Relaxed crystal structures

Cs5ZrTiF13 (P3m1), relaxed in r2SCAN:
{"group": "P3m1", "cell": {"a": 6.411, "c": 13.016}, "sites": [["Ti", "1a", 0, 0, 0.0064], ["Zr", "1b", "1/3", "2/3", 0.5919], ["Cs", "1b", "1/3", "2/3", 0.8971], ["Cs", "1c", "2/3", "1/3", 0.0852], ["Cs", "1b", "1/3", "2/3", 0.2774], ["Cs", "1c", "2/3", "1/3", 0.495], ["Cs", "1a", 0, 0, 0.7029], ["F", "1c", "2/3", "1/3", 0.2894], ["F", "3d", 0.1411, 0.8589, 0.086], ["F", "3d", 0.8643, 0.1357, 0.9205], ["F", "3d", 0.1856, 0.8144, 0.5028], ["F", "3d", 0.4793, 0.5207, 0.6838]]}

Cs4TiF10 (C2), relaxed in r2SCAN:
{"group": "C2", "cell": {"a": 6.274, "b": 16.707, "c": 6.148, "beta": 89.55}, "sites": [["Cs", "2a", 0, 0.5, 0], ["Cs", "2b", 0, -0.0094, 0.5], ["Cs", "2a", 0, 0.1763, 0], ["Cs", "2a", 0, 0.8205, 0], ["Ti", "2b", 0, 0.6573, 0.5], ["F", "2a", 0, -0.0072, 0], ["F", "2b", 0, 0.5425, 0.5], ["F", "2b", 0, 0.7687, 0.5], ["F", "4c", 0.2822, 0.6485, 0.5871], ["F", "4c", 0.9138, 0.6584, 0.7923], ["F", "2b", 0, 0.3431, 0.5], ["F", "4c", 0.0014, 0.3425, 0.2207]]}

Rb4Ti2NH2OF15 (P1), relaxed in r2SCAN:
{"group": "P1", "cell": {"a": 6.005, "b": 5.904, "c": 12.411, "alpha": 91.54, "beta": 90.16, "gamma": 120.96}, "sites": [["Ti", "1a", 0, 0, 0.197], ["Ti", "1a", 0.0016, -0.017, 0.8188], ["Rb", "1a", -0.075, -0.0163, 0.5026], ["Rb", "1a", 0.3426, 0.6688, 0.0847], ["Rb", "1a", 0.669, 0.3209, 0.922], ["Rb", "1a", 0.3326, 0.6447, 0.703], ["N", "1a", 0.8398, 0.4186, 0.2663], ["O", "1a", 0.6883, 0.3388, 0.3251], ["F", "1a", 0.1322, 0.8523, 0.2918], ["F", "1a", 0.1252, 0.2993, 0.2916], ["F", "1a", 0.6967, 0.8443, 0.2762], ["F", "1a", 0.8563, 0.151, 0.1106], ["F", "1a", 0.8579, 0.6937, 0.1094], ["F", "1a", 0.3136, 0.1609, 0.1248], ["F", "1a", 0.1511, 0.8377, 0.9054], ["F", "1a", 0.1547, 0.2983, 0.9032], ["F", "1a", 0.6965, 0.8359, 0.9001], ["F", "1a", 0.8581, 0.1257, 0.7278], ["F", "1a", 0.8504, 0.6771, 0.7319], ["F", "1a", 0.2975, 0.1283, 0.7352], ["F", "1a", 0.4654, -0.0122, 0.5109], ["F", "1a", 0.4861, 0.4003, 0.5243], ["F", "1a", 0.077, 0.5773, 0.4905], ["H", "1a", 0.4886, 0.2329, 0.5242], ["H", "1a", 0.2469, 0.7498, 0.49]]}

K4Ti2NH2OF15 (P1), relaxed in r2SCAN:
{"group": "P1", "cell": {"a": 5.857, "b": 5.608, "c": 12.614, "alpha": 92.38, "beta": 91.09, "gamma": 121.07}, "sites": [["Ti", "1a", 0, 0, 0.197], ["Ti", "1a", 0.0549, -0.0109, 0.8201], ["K", "1a", -0.0621, 0.006, 0.4936], ["K", "1a", 0.3641, 0.6718, 0.0726], ["K", "1a", 0.7206, 0.3379, 0.9278], ["K", "1a", 0.382, 0.6459, 0.7053], ["N", "1a", 0.7711, 0.3779, 0.2785], ["O", "1a", 0.657, 0.3251, 0.3488], ["F", "1a", 0.0805, 0.8207, 0.3033], ["F", "1a", 0.1039, 0.3002, 0.299], ["F", "1a", 0.6613, 0.8462, 0.2528], ["F", "1a", 0.9048, 0.175, 0.0986], ["F", "1a", 0.873, 0.6856, 0.1059], ["F", "1a", 0.3466, 0.1653, 0.1513], ["F", "1a", 0.2048, 0.8933, 0.9311], ["F", "1a", 0.1826, 0.3429, 0.8897], ["F", "1a", 0.7279, 0.8508, 0.8872], ["F", "1a", 0.9204, 0.0869, 0.705], ["F", "1a", 0.9273, 0.6386, 0.7555], ["F", "1a", 0.3781, 0.132, 0.7543], ["F", "1a", 0.4836, -0.0244, 0.5202], ["F", "1a", 0.4742, 0.3902, 0.541], ["F", "1a", 0.06, 0.5678, 0.5072], ["H", "1a", 0.4925, 0.2217, 0.5391], ["H", "1a", 0.2437, 0.7369, 0.5049]]}

K3Ti2NH3OF15 (P1), relaxed in r2SCAN:
{"group": "P1", "cell": {"a": 5.903, "b": 5.818, "c": 11.734, "alpha": 89.45, "beta": 92.78, "gamma": 119.28}, "sites": [["Ti", "1a", 0, 0, 0.2085], ["Ti", "1a", 0.0513, 0.0322, 0.818], ["K", "1a", 0.6602, 0.3307, 0.3455], ["K", "1a", 0.7204, 0.3684, 0.9063], ["K", "1a", 0.3779, 0.7025, 0.6787], ["N", "1a", 0.2956, 0.6727, 0.127], ["O", "1a", 0.3824, 0.6922, 0.047], ["F", "1a", 0.0597, 0.7994, 0.3242], ["F", "1a", 0.1827, 0.2912, 0.3131], ["F", "1a", 0.6806, 0.9019, 0.2843], ["F", "1a", 0.9246, 0.2156, 0.119], ["F", "1a", 0.8248, 0.6972, 0.1229], ["F", "1a", 0.3166, 0.0862, 0.1512], ["F", "1a", 0.1637, 0.8297, 0.9088], ["F", "1a", 0.2358, 0.3138, 0.9246], ["F", "1a", 0.747, 0.9043, 0.8997], ["F", "1a", 0.947, 0.2417, 0.7373], ["F", "1a", 0.8738, 0.7436, 0.7209], ["F", "1a", 0.3542, 0.1582, 0.7388], ["F", "1a", 0.3457, 0.9937, 0.4962], ["F", "1a", 0.0479, 0.3954, 0.4944], ["F", "1a", 0.6071, 0.6787, 0.4727], ["H", "1a", 0.213, 0.8967, 0.4386], ["H", "1a", 0.1326, 0.3638, 0.4346], ["H", "1a", 0.631, 0.7812, 0.4061]]}

K5TiVOF12 (Cm), relaxed in r2SCAN:
{"group": "Cm", "cell": {"a": 10.303, "b": 5.641, "c": 11.595, "beta": 87.81}, "sites": [["Ti", "2a", -0.0013, 0, 0.0066], ["V", "2a", 0.3672, 0, 0.5976], ["K", "2a", 0.333, 0, 0.8967], ["K", "2a", 0.665, 0, 0.0901], ["K", "2a", 0.2997, 0, 0.2853], ["K", "2a", 0.6936, 0, 0.4962], ["K", "2a", 0.0322, 0, 0.6919], ["F", "2a", 0.7271, 0, 0.2884], ["F", "2a", 0.1503, 0, 0.0925], ["F", "4b", 0.9238, 0.2429, 0.0948], ["F", "2a", 0.8533, 0, 0.9146], ["F", "4b", 0.0755, 0.228, 0.908], ["F", "2a", 0.2055, 0, 0.5077], ["F", "4b", 0.4221, 0.2283, 0.4964], ["O", "2a", 0.4936, 0, 0.675], ["F", "4b", 0.2789, 0.2266, 0.6842]]}

K5Ti2F13 (Cm), relaxed in r2SCAN:
{"group": "Cm", "cell": {"a": 10.009, "b": 5.868, "c": 11.632, "beta": 91.1}, "sites": [["K", "2a", 0, 0, 0], ["K", "2a", 0.0122, 0, 0.5922], ["K", "2a", 0.3085, 0, 0.8108], ["K", "2a", 0.3356, 0, 0.1965], ["K", "2a", 0.6783, 0, 0.3926], ["Ti", "2a", 0.3473, 0, 0.4993], ["Ti", "2a", 0.6679, 0, 0.0818], ["F", "2a", 0.0556, 0, 0.7986], ["F", "2a", 0.1902, 0, 0.4088], ["F", "2a", 0.5065, 0, 0.5837], ["F", "2a", 0.5116, 0, 0.9919], ["F", "2a", 0.8178, 0, 0.1806], ["F", "4b", 0.0935, 0.2768, 0.1761], ["F", "4b", 0.2485, 0.2698, 0.9958], ["F", "4b", 0.2766, 0.2258, 0.5935], ["F", "4b", 0.4157, 0.2245, 0.4023]]}

K5TiWO2F11 (Cm), relaxed in r2SCAN:
{"group": "Cm", "cell": {"a": 9.998, "b": 6.023, "c": 11.742, "beta": 92.8}, "sites": [["K", "2a", 0, 0, 0], ["K", "2a", 0.0086, 0, 0.5979], ["K", "2a", 0.303, 0, 0.805], ["K", "2a", 0.3407, 0, 0.1816], ["K", "2a", 0.6893, 0, 0.385], ["W", "2a", 0.3567, 0, 0.4852], ["Ti", "2a", 0.6694, 0, 0.0759], ["F", "2a", 0.0515, 0, 0.8028], ["F", "2a", 0.2002, 0, 0.3831], ["F", "2a", 0.4717, 0, 0.6202], ["F", "2a", 0.5112, 0, 0.9854], ["F", "2a", 0.8205, 0, 0.1769], ["F", "4b", 0.0956, 0.2826, 0.1685], ["F", "4b", 0.2493, 0.2743, 0.993], ["F", "4b", 0.247, 0.2145, 0.5764], ["O", "4b", 0.4315, 0.2228, 0.4181]]}

Cs2K3Ti2F13 (Cm), relaxed in r2SCAN:
{"group": "Cm", "cell": {"a": 10.455, "b": 6.159, "c": 12.082, "beta": 91.5}, "sites": [["K", "2a", 0, 0, 0], ["K", "2a", 0.0169, 0, 0.6129], ["K", "2a", 0.3069, 0, 0.8243], ["Cs", "2a", 0.3393, 0, 0.206], ["Cs", "2a", 0.684, 0, 0.4042], ["Ti", "2a", 0.3554, 0, 0.5305], ["Ti", "2a", 0.672, 0, 0.0697], ["F", "2a", 0.0673, 0, 0.8102], ["F", "2a", 0.2027, 0, 0.4435], ["F", "2a", 0.5073, 0, 0.612], ["F", "2a", 0.5235, 0, 0.9822], ["F", "2a", 0.8149, 0, 0.1689], ["F", "4b", 0.0992, 0.2844, 0.1594], ["F", "4b", 0.2526, 0.2825, 0.9895], ["F", "4b", 0.2889, 0.2159, 0.6202], ["F", "4b", 0.4215, 0.2154, 0.4366]]}

Cs2K7Ti4HF26 (Cm), relaxed in r2SCAN:
{"group": "Cm", "cell": {"a": 10.089, "b": 6.01, "c": 22.848, "beta": 83.03}, "sites": [["K", "2a", 0, 0, 0], ["K", "2a", 0.3026, 0, 0.0973], ["K", "2a", 0.6191, 0, 0.1996], ["K", "2a", 0.4577, 0, 0.586], ["K", "2a", 0.7712, 0, 0.7003], ["K", "2a", 0.075, 0, 0.792], ["K", "2a", 0.3386, 0, 0.9039], ["Cs", "2a", 0.9156, 0, 0.3281], ["Cs", "2a", 0.2061, 0, 0.4395], ["Ti", "2a", 0.6548, 0, 0.0393], ["Ti", "2a", 0.2671, 0, 0.2513], ["Ti", "2a", 0.8146, 0, 0.5263], ["Ti", "2a", 0.4263, 0, 0.7444], ["F", "2a", 0.0903, 0, 0.8966], ["F", "2a", 0.5137, 0, 0.9933], ["F", "4b", 0.2491, 0.2746, 0.9951], ["F", "2a", 0.7877, 0, 0.0896], ["F", "4b", 0.0659, 0.2811, 0.0873], ["F", "2a", 0.1193, 0, 0.2095], ["F", "4b", 0.3442, 0.2197, 0.2005], ["F", "2a", 0.4178, 0, 0.2911], ["F", "4b", 0.1869, 0.219, 0.3025], ["F", "2a", 0.7255, 0, 0.4548], ["F", "4b", 0.9292, 0.2204, 0.492], ["F", "2a", 0.8972, 0, 0.594], ["F", "4b", 0.696, 0.219, 0.5568], ["F", "2a", 0.291, 0, 0.6949], ["F", "4b", 0.5171, 0.2189, 0.6972], ["F", "2a", 0.5611, 0, 0.793], ["F", "4b", 0.3351, 0.2222, 0.7906], ["F", "2a", 0.5273, 0, 0.3974], ["H", "2a", 0.5915, 0, 0.4245]]}

Rb4Ti2NH2OF15 (P1), relaxed in r2SCAN:
{"group": "P1", "cell": {"a": 5.951, "b": 5.93, "c": 12.253, "alpha": 93.25, "beta": 89.83, "gamma": 119.47}, "sites": [["Ti", "1a", 0, 0, 0.195], ["Ti", "1a", -0.0328, -0.0678, 0.8118], ["Rb", "1a", 0.3197, 0.6447, 0.0822], ["Rb", "1a", 0.6683, 0.3467, 0.3045], ["Rb", "1a", 0.6408, 0.2851, 0.9194], ["Rb", "1a", 0.2937, 0.5816, 0.7014], ["N", "1a", 0.7676, 0.8727, 0.4789], ["O", "1a", 0.9432, 0.0488, 0.5052], ["F", "1a", 0.1561, 0.8665, 0.2823], ["F", "1a", 0.1524, 0.3108, 0.2805], ["F", "1a", 0.7159, 0.8704, 0.2911], ["F", "1a", 0.8282, 0.1304, 0.1132], ["F", "1a", 0.8317, 0.6785, 0.1144], ["F", "1a", 0.2887, 0.1331, 0.1076], ["F", "1a", 0.1252, 0.7973, 0.8999], ["F", "1a", 0.1226, 0.2529, 0.8949], ["F", "1a", 0.6701, 0.8024, 0.8972], ["F", "1a", 0.8149, 0.0649, 0.7203], ["F", "1a", 0.812, 0.618, 0.7292], ["F", "1a", 0.2564, 0.0611, 0.7245], ["F", "1a", 0.4821, 0.9392, 0.5029], ["F", "1a", 0.4653, 0.3465, 0.5236], ["F", "1a", 0.0397, 0.5853, 0.4863], ["H", "1a", 0.4804, 0.1941, 0.5313], ["H", "1a", 0.2168, 0.7217, 0.4799]]}

Rb4Ti2NH2OF15 (P1), relaxed in r2SCAN:
{"group": "P1", "cell": {"a": 5.929, "b": 6.04, "c": 12.276, "alpha": 89.86, "beta": 89.88, "gamma": 120.46}, "sites": [["Ti", "1a", 0, 0, 0.195], ["Ti", "1a", -0.0056, -0.0043, 0.8162], ["Rb", "1a", 0.329, 0.665, 0.0934], ["Rb", "1a", 0.6564, 0.3245, 0.3277], ["Rb", "1a", 0.6679, 0.3343, 0.9304], ["Rb", "1a", 0.3162, 0.6624, 0.7048], ["N", "1a", 0.7803, 0.8508, 0.4736], ["O", "1a", 0.9593, 0.0267, 0.4967], ["F", "1a", 0.1438, 0.8515, 0.2829], ["F", "1a", 0.1403, 0.2861, 0.286], ["F", "1a", 0.6941, 0.8447, 0.2813], ["F", "1a", 0.8477, 0.1509, 0.1113], ["F", "1a", 0.8483, 0.7018, 0.1094], ["F", "1a", 0.308, 0.157, 0.1122], ["F", "1a", 0.1529, 0.8524, 0.9], ["F", "1a", 0.1584, 0.3033, 0.8952], ["F", "1a", 0.694, 0.855, 0.9006], ["F", "1a", 0.859, 0.1427, 0.7237], ["F", "1a", 0.8447, 0.7005, 0.7315], ["F", "1a", 0.3069, 0.1384, 0.7258], ["F", "1a", 0.5109, 0.9098, 0.4914], ["F", "1a", 0.4723, 0.3754, 0.5528], ["F", "1a", 0.0562, 0.5727, 0.4897], ["H", "1a", 0.4276, 0.2746, 0.6182], ["H", "1a", 0.2378, 0.6994, 0.4754]]}
